Relaxed structures from a DFT study of N on O's site in amorphous In-Ga oxide (In:Ga = 1:2)

They can include metastable forms and reference structures, such as a clean host or a free molecule. Learned potentials proposed many of the starting structures, and made any amorphous part.

A periodic cell (Ga48In24NO107, charge +1), relaxed in r2SCAN:
180
Lattice="13.1812 0 0 0 13.1812 0 0 0 13.1812" pbc="T T T"
O 5.882 10.816 0.021
Ga 3.967 3.038 0.2
In 1.295 8.715 0.179
O 8.021 8.674 0.208
In 3.727 10.778 0.223
Ga 8.225 0.624 0.297
O 3.007 4.607 0.431
O 7.949 5.349 0.513
O 1.767 1.929 0.563
In 11.904 6.603 0.912
O 5.244 7.177 0.903
Ga 9.687 8.801 0.93
O 8.518 12.122 0.949
In 7.019 3.528 1.019
O 3.318 12.704 1.04
Ga 4.877 0.492 1.128
O 8.728 2.226 1.063
O 1.717 10.528 1.408
Ga 10.514 11.818 1.435
In 7.282 7.096 1.499
Ga 6.891 11.376 1.489
Ga 0.792 12.109 1.655
O 4.531 2.172 1.806
In 10.768 2.154 1.892
O 9.478 7.242 1.893
O 12.333 11.315 1.996
O 2.245 8.066 2.126
Ga 2.459 4.887 2.189
O 10.04 10.125 2.171
Ga 1.336 2.011 2.346
O 12.805 2.78 2.307
O 12.565 8.063 2.271
O 4.222 10.015 2.305
O 11.145 5.125 2.395
O 0.72 5.597 2.397
O 5.739 12.559 2.411
O 10.452 0.14 2.502
O 7.166 10.032 2.623
In 4.35 7.759 2.781
O 1.137 0.265 2.927
Ga 12.198 9.77 2.986
O 6.59 3.504 3.055
O 2.4 3.27 3.18
Ga 12.673 4.409 3.155
Ga 0.914 7.443 3.232
Ga 2.423 9.89 3.177
O 3.539 5.826 3.327
O 6.309 7.339 3.334
Ga 9.972 6.206 3.357
Ga 4.735 11.357 3.494
Ga 8.663 10.194 3.598
In 4.708 2.724 3.782
O 10.247 2.357 3.914
O 0.713 9.524 3.937
O 8.35 5.635 3.972
O 2.941 11.6 4.049
Ga 9.599 0.354 4.178
O 7.912 1.128 4.234
In 8.178 3.374 4.396
O 8.816 8.532 4.392
O 3.495 8.857 4.486
Ga 7.534 7.188 4.647
O 11.316 10.014 4.562
O 8.809 11.742 4.571
Ga 1.762 12.905 4.63
O 10.938 6.979 4.693
O 1.198 6.756 4.913
O 5.877 11.421 4.921
O 5.091 0.956 4.96
O 12.463 4.355 4.975
Ga 6.714 13.158 4.984
In 2.961 5.506 5.349
O 4.432 3.976 5.396
Ga 11.231 2.97 5.507
Ga 10.422 8.648 5.465
O 0.326 12.178 5.495
O 2.431 1.126 5.641
O 12.688 1.754 5.655
O 9.672 4.026 5.746
In 12.55 6.321 5.804
O 10.325 0.241 5.927
In 13.069 10.13 5.908
Ga 3.286 8.632 6.278
Ga 12.148 13.162 6.32
O 7.244 3.266 6.388
O 7.08 7.439 6.405
Ga 4.014 0.756 6.565
O 3.97 6.901 6.551
O 12.003 8.38 6.562
O 9.372 9.561 6.741
In 1.097 2.524 6.788
Ga 5.511 3.662 6.837
O 1.812 4.554 6.849
In 9.269 11.667 6.773
O 7.251 12.794 6.785
O 1.702 9.387 6.886
In 5.723 10.97 6.947
O 11.614 11.335 7.149
Ga 8.921 3.456 7.34
O 10.81 2.816 7.542
Ga 5.623 6.876 7.503
O 4.675 9.157 7.51
O 4.32 12.373 7.512
O 4.961 2.036 7.554
Ga 8.201 8.492 7.712
O 12.647 6.229 7.839
O 5.446 5.067 8.043
O 12.172 0.628 8.068
O 7.407 10.382 8.11
O 9.841 7.486 8.236
In 6.735 1.096 8.26
O 2.036 1.471 8.337
O 8.659 1.889 8.443
Ga 0.921 5.185 8.386
Ga 11.865 7.929 8.393
Ga 10.37 1.048 8.565
O 0.238 3.465 8.617
Ga 1.384 9.994 8.63
O 8.638 4.693 8.722
O 1.608 11.831 8.705
O 6.87 7.656 8.845
O 12.794 9.576 8.883
O 9.862 12.419 8.937
Ga 11.679 3.421 9.04
Ga 11.591 11.113 9.006
In 0.537 0.276 9.351
Ga 9.771 6.079 9.379
Ga 4.352 8.959 9.429
O 4.145 7.117 9.733
Ga 6.896 11.21 9.709
In 3.508 11.894 9.678
O 2.737 9.681 9.752
O 4.154 0.718 9.948
Ga 2.825 1.97 9.922
O 6.369 2.722 9.893
O 11.117 4.928 9.857
O 1.175 6.041 9.947
O 5.196 10.554 9.928
O 6.782 13.022 9.921
O 11.096 1.989 10.135
Ga 7.809 3.836 10.145
In 4.967 4.589 10.087
O 11.692 7.56 10.247
O 10.618 10.198 10.357
O 12.365 12.226 10.399
O 3.216 3.636 10.517
Ga 7.137 7.023 10.553
O 6.763 5.262 10.766
N 4.067 6.381 11.049
O 8.928 6.641 10.98
O 1.414 1.246 11.068
In 12.527 5.858 11.141
O 7.95 10.683 11.115
In 9.646 11.938 11.102
In 5.7 1.228 11.282
Ga 11.621 9.01 11.37
O 6.104 8.256 11.489
O 8.968 3.633 11.575
In 2.218 5.308 11.627
Ga 10.125 2.182 11.694
O 2.953 11.898 11.729
O 9.051 0.674 11.802
O 0.445 4.208 11.855
O 13.165 9.859 12.071
Ga 12.692 11.642 12.13
Ga 6.976 9.678 12.29
Ga 9.231 5.369 12.379
Ga 4.576 7.562 12.448
O 3.943 1.411 12.493
In 0.179 2.334 12.492
Ga 2.41 0.27 12.622
O 5.65 3.418 12.675
O 11.014 5.433 12.659
O 3.288 8.865 12.664
O 0.461 6.883 12.787
O 10.938 11.774 12.803
O 11.379 2.104 13.039
O 11.025 8.368 12.995
O 0.549 12.812 13.126
O 6.409 0.623 13.179

A periodic cell (Ga48In24NO107, charge +1), relaxed in HSE06:
180
Lattice="13.1812 0 0 0 13.1812 0 0 0 13.1812" pbc="T T T"
O 5.879 10.803 0.024
Ga 4.044 3.06 0.226
In 1.312 8.73 0.165
O 8.005 8.689 0.219
In 3.729 10.79 0.229
Ga 8.204 0.618 0.275
O 3.02 4.583 0.429
O 7.975 5.367 0.512
O 1.711 1.887 0.573
In 11.904 6.64 0.897
O 5.233 7.178 0.899
Ga 9.666 8.809 0.945
O 8.505 12.131 0.945
O 8.742 2.205 1.049
In 7.089 3.549 1.047
O 3.34 12.716 1.029
Ga 4.892 0.49 1.144
O 1.726 10.53 1.411
Ga 10.51 11.81 1.431
In 7.266 7.105 1.48
Ga 6.889 11.371 1.483
Ga 0.78 12.098 1.656
O 4.543 2.16 1.826
In 10.778 2.118 1.886
O 9.434 7.27 1.92
O 12.326 11.297 1.992
O 2.245 8.075 2.123
Ga 2.467 4.858 2.187
O 10.011 10.14 2.169
O 12.787 2.781 2.322
O 12.561 8.051 2.305
O 4.222 10.013 2.308
Ga 1.313 1.997 2.353
O 11.163 5.194 2.385
O 0.74 5.58 2.391
O 5.743 12.55 2.412
O 10.455 0.128 2.501
O 7.151 10.052 2.64
In 4.347 7.754 2.78
O 1.132 0.247 2.938
Ga 12.227 9.766 3.002
O 6.625 3.491 3.062
Ga 12.662 4.423 3.138
O 2.396 3.248 3.164
Ga 0.928 7.408 3.209
Ga 2.427 9.888 3.179
O 3.521 5.827 3.327
O 6.308 7.326 3.316
Ga 9.972 6.234 3.361
Ga 4.746 11.346 3.495
Ga 8.654 10.201 3.6
In 4.753 2.706 3.787
O 10.255 2.362 3.897
O 0.722 9.553 3.947
O 8.368 5.638 3.995
O 2.954 11.598 4.049
Ga 9.605 0.355 4.173
O 7.926 1.127 4.254
In 8.195 3.375 4.41
O 8.803 8.552 4.41
O 3.496 8.85 4.481
Ga 7.535 7.193 4.632
O 11.319 10.01 4.559
O 8.81 11.747 4.572
Ga 1.77 12.892 4.638
O 10.911 6.988 4.723
O 1.19 6.748 4.901
O 5.876 11.42 4.931
O 5.12 0.95 4.958
O 12.438 4.379 4.955
Ga 6.742 13.141 4.999
In 2.962 5.499 5.345
O 4.433 3.96 5.381
Ga 11.241 2.974 5.498
Ga 10.413 8.665 5.476
O 0.333 12.184 5.518
O 2.445 1.099 5.666
O 12.702 1.775 5.682
O 9.678 3.995 5.757
In 12.542 6.342 5.788
O 10.349 0.235 5.904
In 13.059 10.14 5.908
Ga 3.269 8.63 6.269
Ga 12.159 13.176 6.33
O 7.251 3.294 6.377
O 7.069 7.451 6.387
O 3.961 6.901 6.538
Ga 4.046 0.735 6.551
O 11.993 8.399 6.565
In 1.117 2.523 6.801
Ga 5.516 3.646 6.821
O 1.821 4.547 6.84
O 9.357 9.577 6.752
In 9.302 11.677 6.752
O 7.279 12.771 6.793
O 1.695 9.4 6.88
In 5.72 10.953 6.942
O 11.601 11.343 7.152
Ga 8.918 3.434 7.347
O 4.998 2.014 7.539
Ga 5.622 6.874 7.471
O 4.65 9.155 7.503
O 4.352 12.368 7.514
O 10.8 2.798 7.554
Ga 8.187 8.495 7.709
O 12.672 6.263 7.813
O 5.43 5.065 8.011
O 12.171 0.617 8.082
O 7.359 10.344 8.123
O 9.83 7.489 8.243
In 6.743 1.062 8.269
O 2.01 1.489 8.365
O 8.65 1.861 8.421
Ga 0.911 5.191 8.366
Ga 11.867 7.94 8.393
Ga 10.373 1.048 8.58
O 0.217 3.485 8.589
Ga 1.377 10.01 8.621
O 8.644 4.659 8.74
O 1.628 11.84 8.72
O 6.86 7.623 8.826
O 12.789 9.594 8.87
Ga 11.669 3.427 9.036
Ga 11.584 11.124 9.012
O 9.869 12.42 8.952
In 0.542 0.272 9.355
Ga 9.761 6.067 9.365
Ga 4.317 8.954 9.411
O 4.128 7.116 9.749
Ga 6.868 11.19 9.71
In 3.505 11.886 9.703
O 11.139 4.955 9.835
O 2.712 9.674 9.751
Ga 2.815 1.964 9.944
O 6.366 2.709 9.913
O 1.176 6.016 9.941
O 5.17 10.534 9.936
O 6.75 13.002 9.92
O 4.133 0.709 9.956
In 4.957 4.61 10.034
O 11.083 2.005 10.138
Ga 7.793 3.83 10.168
O 11.713 7.576 10.248
O 10.626 10.208 10.375
O 12.384 12.22 10.396
O 3.231 3.645 10.474
Ga 7.123 7.012 10.538
O 6.738 5.256 10.749
N 4.058 6.388 11.038
O 8.91 6.62 10.962
O 1.394 1.258 11.074
In 12.542 5.874 11.137
O 7.935 10.684 11.111
In 9.634 11.927 11.105
In 5.674 1.216 11.276
Ga 11.618 9.011 11.382
O 6.112 8.24 11.494
O 8.978 3.637 11.577
In 2.242 5.275 11.594
Ga 10.123 2.177 11.702
O 2.973 11.921 11.745
O 9.056 0.667 11.799
O 0.46 4.234 11.875
O 13.153 9.859 12.088
Ga 12.684 11.64 12.128
Ga 6.968 9.674 12.284
Ga 9.246 5.376 12.368
Ga 4.571 7.564 12.442
O 3.922 1.471 12.479
In 0.18 2.361 12.489
Ga 2.409 0.29 12.641
O 11.023 5.468 12.645
O 5.72 3.417 12.736
O 3.296 8.878 12.668
O 0.437 6.925 12.792
O 10.93 11.785 12.799
O 11.388 2.119 13.036
O 10.999 8.382 13.006
O 0.557 12.777 13.127
O 6.389 0.601 13.157

A periodic cell (Ga48In24O108), relaxed in r2SCAN:
180
Lattice="13.1812 0 0 0 13.1812 0 0 0 13.1812" pbc="T T T"
O 5.867 10.773 0.016
Ga 4.083 3.114 0.214
In 1.265 8.69 0.169
O 8.027 8.679 0.162
In 3.718 10.815 0.175
Ga 8.162 0.604 0.274
O 1.626 1.865 0.509
O 2.941 4.515 0.523
O 7.939 5.425 0.604
In 11.923 6.556 0.95
Ga 9.663 8.795 0.944
O 5.206 7.237 0.994
O 8.492 12.12 0.964
O 3.295 12.739 0.991
Ga 4.864 0.508 1.084
O 8.692 2.186 1.077
In 7.083 3.58 1.089
O 1.682 10.552 1.356
Ga 10.471 11.82 1.426
Ga 6.871 11.327 1.475
In 7.226 7.211 1.581
Ga 0.748 12.128 1.591
O 4.534 2.178 1.797
In 10.715 2.112 1.911
O 9.355 7.346 2.037
O 12.302 11.316 1.952
O 2.182 8.057 2.097
Ga 2.363 4.874 2.235
O 10.04 10.121 2.192
Ga 1.254 2.024 2.284
O 12.723 2.795 2.316
O 12.496 8.067 2.283
O 4.185 10.058 2.256
O 11.062 5.159 2.443
O 0.628 5.596 2.403
O 5.729 12.562 2.35
O 10.435 0.108 2.543
O 7.209 9.958 2.576
In 4.296 7.755 2.829
O 1.066 0.278 2.866
Ga 12.135 9.791 2.976
O 6.566 3.549 3.095
Ga 2.372 9.93 3.093
O 2.321 3.241 3.176
Ga 12.586 4.408 3.184
O 3.464 5.819 3.336
Ga 0.856 7.498 3.25
Ga 9.909 6.242 3.418
Ga 4.657 11.421 3.426
O 6.257 7.372 3.473
Ga 8.651 10.178 3.63
In 4.631 2.785 3.738
O 10.221 2.343 3.945
O 0.676 9.532 3.895
O 2.879 11.644 3.991
O 7.895 1.141 4.147
O 8.315 5.666 4.096
Ga 9.568 0.324 4.217
In 8.146 3.373 4.441
O 3.398 8.907 4.391
O 8.75 8.598 4.59
O 11.302 10.033 4.582
O 8.78 11.722 4.599
Ga 1.703 12.953 4.566
O 10.906 7.011 4.731
Ga 7.502 7.209 4.781
O 5.841 11.508 4.808
Ga 6.615 0.088 4.882
O 4.985 1.017 4.877
O 1.134 6.75 4.902
O 12.42 4.354 5.007
O 4.371 4.002 5.352
In 2.867 5.495 5.354
O 0.296 12.203 5.43
Ga 11.192 2.961 5.544
Ga 10.45 8.684 5.534
O 2.352 1.173 5.586
O 12.631 1.733 5.648
O 9.631 3.997 5.795
In 12.509 6.316 5.84
In 13.084 10.154 5.902
O 10.29 0.178 5.981
Ga 3.217 8.748 6.178
Ga 12.13 13.126 6.346
O 7.207 3.24 6.408
O 3.857 6.994 6.406
Ga 3.931 0.83 6.513
O 7.111 7.39 6.611
O 12.056 8.372 6.577
O 7.13 12.975 6.664
In 1.018 2.496 6.803
Ga 5.456 3.623 6.778
In 5.687 11.141 6.839
In 9.068 11.713 6.833
O 1.802 4.517 6.893
O 1.674 9.474 6.857
O 9.528 9.611 6.908
O 4.64 9.368 7.236
O 11.799 11.344 7.207
Ga 5.464 6.858 7.336
Ga 8.898 3.415 7.397
O 4.892 2.048 7.516
O 4.226 12.458 7.455
O 10.844 2.84 7.566
Ga 8.452 8.433 7.796
O 5.29 5.061 7.872
O 12.733 6.211 7.868
O 7.413 10.709 7.943
O 12.24 0.666 8.083
O 10.003 7.276 8.117
In 6.704 1.151 8.259
O 2.038 1.411 8.289
O 8.709 1.756 8.295
Ga 11.916 7.865 8.415
Ga 0.948 5.138 8.464
Ga 10.408 1.011 8.551
O 0.269 3.416 8.69
Ga 1.446 9.83 8.707
O 8.576 4.656 8.766
O 1.762 11.642 8.931
O 9.9 12.38 8.931
O 12.821 9.493 8.958
Ga 11.603 11.031 9.014
Ga 11.699 3.369 9.087
O 5.152 7.301 9.114
Ga 4.404 8.984 9.12
In 0.619 0.142 9.322
O 7.602 8.439 9.344
Ga 9.751 6.015 9.411
O 2.688 8.896 9.572
Ga 6.874 11.198 9.637
In 3.688 12.12 9.621
Ga 2.774 2.125 9.841
O 6.47 2.655 9.839
O 5.126 10.562 9.762
O 4.136 0.927 9.938
O 11.106 4.868 9.886
In 4.592 5.253 9.867
O 6.59 13 9.861
O 1.178 5.961 10.051
O 11.046 1.961 10.169
Ga 7.604 3.993 10.223
O 11.635 7.502 10.275
O 3.161 3.82 10.362
Ga 7.057 7.149 10.448
O 10.599 10.17 10.378
O 12.386 12.173 10.371
O 6.499 5.406 10.63
O 1.411 1.268 10.998
O 8.837 6.501 10.975
O 7.86 10.781 11.125
In 9.61 11.93 11.077
In 12.476 5.811 11.171
In 5.701 1.36 11.271
Ga 11.568 8.956 11.385
O 3.808 6.244 11.544
O 8.833 3.664 11.62
O 5.994 8.22 11.575
Ga 9.997 2.208 11.679
O 3.063 11.979 11.662
O 8.972 0.663 11.774
In 2.074 5.181 11.824
O 0.3 4.112 11.92
O 13.118 9.804 12.078
Ga 12.645 11.588 12.104
Ga 6.949 9.651 12.237
In 0.044 2.184 12.412
Ga 9.185 5.385 12.429
O 3.916 1.523 12.483
Ga 4.497 7.592 12.526
Ga 2.419 0.331 12.567
O 5.769 3.412 12.719
O 10.972 5.421 12.711
O 3.228 8.909 12.674
O 0.465 6.81 12.815
O 10.895 11.764 12.785
O 11.259 2.058 13.032
O 11 8.312 13.026
O 0.527 12.775 13.037
O 6.361 0.582 13.122

A periodic cell (Ga48In24NO107, net moment 1 μB), relaxed in r2SCAN:
180
Lattice="13.1812 0 0 0 13.1812 0 0 0 13.1812" pbc="T T T"
O 5.898 10.76 0.04
O 8.053 8.617 0.22
In 1.279 8.68 0.194
In 3.726 10.867 0.234
Ga 8.221 0.582 0.273
O 1.602 1.912 0.498
O 2.912 4.494 0.452
O 7.853 5.296 0.657
Ga 9.704 8.734 0.95
O 8.526 12.083 0.944
Ga 4.852 0.592 1.043
In 11.884 6.517 1.036
O 5.274 7.348 0.978
O 8.694 2.173 1.076
In 6.943 3.424 1.092
O 3.278 12.761 1.103
O 1.679 10.551 1.408
Ga 10.488 11.804 1.424
Ga 6.885 11.354 1.507
In 7.268 7.099 1.594
O 4.709 2.333 1.675
Ga 0.73 12.11 1.658
In 10.725 2.18 1.878
O 9.434 7.257 2.028
O 12.288 11.311 2.025
O 2.189 8.043 2.078
Ga 2.422 4.82 2.181
O 10.077 10.075 2.175
Ga 1.262 2.017 2.291
O 12.747 2.808 2.332
O 12.529 8.054 2.274
O 4.191 10.077 2.284
O 5.726 12.601 2.334
O 0.668 5.557 2.386
O 10.451 0.147 2.47
O 11.093 5.119 2.529
O 7.251 10 2.616
In 4.314 7.78 2.799
O 1.074 0.282 2.911
Ga 12.108 9.755 3.009
O 6.628 3.544 3.123
Ga 2.37 9.932 3.124
O 2.376 3.205 3.162
Ga 12.645 4.403 3.249
Ga 0.884 7.465 3.248
O 3.509 5.81 3.259
O 6.262 7.351 3.433
Ga 4.657 11.479 3.414
Ga 9.932 6.211 3.494
Ga 8.724 10.155 3.638
In 4.713 2.732 3.689
O 10.245 2.357 3.921
O 0.662 9.524 3.906
O 2.895 11.629 4.043
Ga 9.618 0.375 4.149
O 8.316 5.681 4.144
O 7.92 1.121 4.199
O 3.37 8.857 4.382
In 8.177 3.369 4.455
O 8.771 8.572 4.609
O 11.233 9.977 4.601
O 8.851 11.738 4.559
Ga 1.724 12.94 4.601
O 10.947 6.983 4.779
Ga 7.478 7.23 4.754
O 5.858 11.463 4.8
O 5.061 0.949 4.877
O 1.155 6.707 4.883
Ga 6.709 13.172 4.923
O 12.444 4.363 5.067
O 4.475 3.98 5.294
In 2.924 5.439 5.252
O 0.309 12.189 5.464
O 12.679 1.737 5.626
Ga 11.219 2.958 5.557
Ga 10.45 8.603 5.647
O 2.387 1.106 5.674
O 9.657 3.984 5.796
O 10.353 0.26 5.895
In 12.55 6.324 5.927
In 13.05 10.159 5.887
Ga 3.143 8.701 6.164
Ga 12.159 13.168 6.309
O 7.235 3.218 6.411
O 3.775 6.954 6.425
Ga 4.019 0.797 6.499
O 6.905 7.536 6.508
O 12.131 8.397 6.56
O 1.897 4.372 6.704
In 9.331 11.715 6.727
O 7.238 12.741 6.724
In 1.049 2.449 6.828
Ga 5.487 3.61 6.778
O 1.663 9.537 6.835
In 5.646 11.073 6.816
O 9.436 9.59 6.942
O 11.619 11.359 7.14
O 4.517 9.378 7.25
Ga 5.376 6.822 7.345
Ga 8.915 3.398 7.397
O 4.972 2.006 7.503
O 4.303 12.463 7.505
O 10.881 2.838 7.57
Ga 8.019 8.689 7.659
O 5.23 5.039 7.884
O 0.008 6.396 7.892
O 10.424 7.091 7.958
O 12.283 0.63 8.066
O 7.158 10.312 8.097
In 6.775 1.072 8.235
O 8.765 1.693 8.219
Ga 1.227 5.105 8.289
Ga 12.057 7.848 8.436
O 2.045 1.523 8.451
Ga 10.476 1.045 8.575
O 0.244 3.547 8.579
O 8.521 4.632 8.731
Ga 1.448 9.878 8.677
O 12.82 9.593 8.884
O 1.774 11.688 8.915
Ga 11.584 11.065 9.005
O 9.94 12.385 8.954
Ga 11.694 3.526 9.06
O 5.258 7.401 9.109
O 8.056 7.581 9.054
Ga 4.321 8.988 9.122
Ga 9.515 6.189 9.245
In 0.634 0.181 9.367
O 2.317 5.569 9.607
O 2.609 8.868 9.58
Ga 6.764 11.139 9.723
In 3.66 12.131 9.684
O 6.568 2.542 9.792
O 10.964 4.975 9.833
In 4.399 5.23 9.867
O 5.019 10.537 9.877
O 6.664 12.932 9.856
O 4.194 0.903 9.979
Ga 2.822 2.098 10.045
O 11.108 2.039 10.145
Ga 7.562 3.979 10.2
O 12.001 7.566 10.333
Ga 6.981 7.048 10.425
O 10.638 10.146 10.395
O 12.407 12.184 10.382
O 6.377 5.326 10.58
O 3.407 3.55 11.014
O 1.394 1.252 11.083
O 8.78 6.411 11.058
O 7.897 10.638 11.074
In 9.607 11.885 11.08
In 5.786 1.337 11.279
In 12.146 5.785 11.302
Ga 11.651 8.983 11.416
O 6.071 8.268 11.51
Ga 10.017 2.207 11.639
O 8.798 3.601 11.597
O 0.281 4.19 11.557
N 3.808 6.326 11.638
O 2.992 11.973 11.72
O 9.041 0.631 11.772
In 1.989 5.332 11.824
O 13.161 9.837 12.141
Ga 12.671 11.618 12.123
Ga 7.009 9.626 12.32
In 0.064 2.323 12.381
Ga 9.079 5.28 12.468
Ga 4.553 7.734 12.544
O 3.973 1.356 12.566
O 5.834 3.311 12.554
Ga 2.368 0.306 12.662
O 3.233 8.995 12.681
O 0.432 6.759 12.783
O 10.913 11.727 12.787
O 10.871 5.304 12.876
O 11.292 2.154 12.999
Ga 4.035 3.168 12.983
O 11.022 8.239 13
O 6.424 0.538 13.122
O 0.515 12.776 13.117

A periodic cell (Ga48In24NO107, net moment 1 μB), relaxed in HSE06:
180
Lattice="13.1812 0 0 0 13.1812 0 0 0 13.1812" pbc="T T T"
O 5.902 10.749 0.037
O 8.053 8.628 0.224
In 1.305 8.688 0.18
In 3.736 10.873 0.236
Ga 8.21 0.578 0.26
O 1.573 1.897 0.513
O 2.906 4.491 0.456
O 7.866 5.312 0.645
O 8.518 12.088 0.939
Ga 4.847 0.598 1.048
In 11.928 6.528 1.021
O 5.265 7.348 0.976
Ga 9.701 8.725 0.961
O 8.704 2.163 1.061
In 6.988 3.442 1.084
O 3.285 12.758 1.093
O 1.683 10.55 1.413
Ga 10.485 11.795 1.421
Ga 6.883 11.356 1.502
In 7.256 7.108 1.578
O 4.68 2.323 1.697
Ga 0.729 12.102 1.664
In 10.729 2.145 1.873
O 12.286 11.305 2.027
O 9.384 7.28 2.054
O 2.184 8.047 2.068
Ga 2.41 4.813 2.186
O 10.07 10.077 2.171
Ga 1.242 2.013 2.304
O 12.727 2.808 2.336
O 12.514 8.044 2.302
O 4.192 10.078 2.285
O 5.719 12.596 2.323
O 0.663 5.556 2.374
O 10.445 0.135 2.47
O 11.104 5.173 2.515
O 7.245 10.022 2.627
In 4.31 7.771 2.797
O 1.076 0.274 2.92
Ga 12.118 9.754 3.013
O 6.654 3.519 3.104
Ga 2.375 9.933 3.12
O 2.349 3.208 3.159
Ga 12.629 4.413 3.234
Ga 0.888 7.468 3.241
O 3.49 5.814 3.262
O 6.261 7.341 3.417
Ga 4.663 11.476 3.413
Ga 9.93 6.231 3.491
Ga 8.722 10.153 3.637
In 4.746 2.732 3.691
O 10.253 2.351 3.908
O 0.667 9.529 3.904
O 2.901 11.63 4.039
Ga 9.622 0.371 4.152
O 7.93 1.117 4.224
O 8.325 5.679 4.154
O 3.365 8.847 4.369
In 8.183 3.374 4.455
O 8.762 8.576 4.613
O 11.241 9.966 4.601
O 8.872 11.73 4.563
Ga 1.727 12.931 4.612
Ga 7.476 7.227 4.741
O 10.919 6.976 4.811
O 5.849 11.483 4.809
O 5.077 0.964 4.883
O 1.146 6.697 4.868
Ga 6.715 13.179 4.948
O 12.424 4.376 5.048
O 4.469 3.969 5.287
In 2.923 5.438 5.252
Ga 11.227 2.957 5.55
O 0.309 12.187 5.477
O 2.393 1.083 5.702
O 12.691 1.748 5.656
Ga 10.443 8.607 5.654
O 9.66 3.955 5.792
O 10.37 0.248 5.886
In 12.55 6.335 5.91
In 13.043 10.158 5.884
Ga 3.137 8.707 6.151
Ga 12.168 13.173 6.321
O 7.235 3.267 6.392
O 3.769 6.96 6.409
Ga 4.04 0.794 6.5
O 6.889 7.532 6.492
O 12.127 8.402 6.558
O 1.896 4.373 6.698
In 9.357 11.707 6.708
O 7.25 12.724 6.734
In 1.066 2.453 6.84
Ga 5.487 3.61 6.773
O 1.66 9.55 6.821
In 5.647 11.074 6.815
O 9.411 9.592 6.935
O 11.607 11.355 7.147
O 4.505 9.39 7.231
Ga 5.367 6.817 7.333
Ga 8.908 3.385 7.388
O 5.011 1.996 7.498
O 4.325 12.467 7.511
O 10.871 2.824 7.569
Ga 8 8.682 7.652
O 5.2 5.038 7.874
O 0.008 6.401 7.867
O 10.426 7.114 7.989
O 12.28 0.611 8.082
O 7.125 10.287 8.101
O 8.758 1.674 8.183
In 6.784 1.048 8.258
Ga 1.218 5.11 8.279
Ga 12.067 7.849 8.438
O 2.023 1.546 8.481
Ga 10.47 1.041 8.579
O 0.225 3.564 8.56
O 8.536 4.609 8.738
Ga 1.449 9.894 8.663
O 12.825 9.6 8.873
O 1.79 11.699 8.925
Ga 11.678 3.524 9.048
O 8.035 7.554 9.03
Ga 11.588 11.068 9.014
O 9.947 12.385 8.974
O 5.244 7.405 9.091
Ga 4.315 8.994 9.097
Ga 9.512 6.18 9.238
In 0.639 0.181 9.373
O 2.304 5.551 9.607
O 2.606 8.875 9.552
Ga 6.754 11.127 9.721
In 3.669 12.134 9.696
O 6.609 2.509 9.825
O 10.979 4.983 9.826
In 4.382 5.243 9.855
O 5.008 10.534 9.869
O 6.632 12.916 9.86
O 4.179 0.907 9.994
O 11.084 2.048 10.138
Ga 2.811 2.101 10.073
Ga 7.567 3.975 10.207
O 12.037 7.571 10.343
Ga 6.973 7.035 10.41
O 10.657 10.15 10.414
O 12.432 12.172 10.384
O 6.363 5.315 10.55
O 3.416 3.559 11.015
O 8.767 6.4 11.042
O 1.379 1.257 11.096
O 7.897 10.641 11.068
In 9.61 11.876 11.082
In 5.763 1.341 11.287
In 12.157 5.786 11.29
Ga 11.659 8.975 11.429
O 6.084 8.255 11.51
Ga 10.017 2.203 11.645
O 8.81 3.609 11.603
O 0.289 4.205 11.581
N 3.803 6.339 11.624
O 3.012 11.984 11.727
O 9.054 0.622 11.776
In 2.003 5.326 11.824
Ga 12.67 11.613 12.126
O 13.157 9.833 12.163
Ga 7.016 9.623 12.312
In 0.07 2.342 12.391
Ga 9.096 5.291 12.46
Ga 4.558 7.74 12.539
O 3.96 1.374 12.575
O 5.837 3.312 12.592
Ga 2.364 0.304 12.671
O 3.247 9.007 12.681
O 0.452 6.774 12.783
O 10.914 11.734 12.786
O 10.885 5.343 12.863
O 11.301 2.162 12.995
Ga 4.044 3.173 13.015
O 11.021 8.24 13.014
O 6.413 0.546 13.116
O 0.525 12.753 13.122
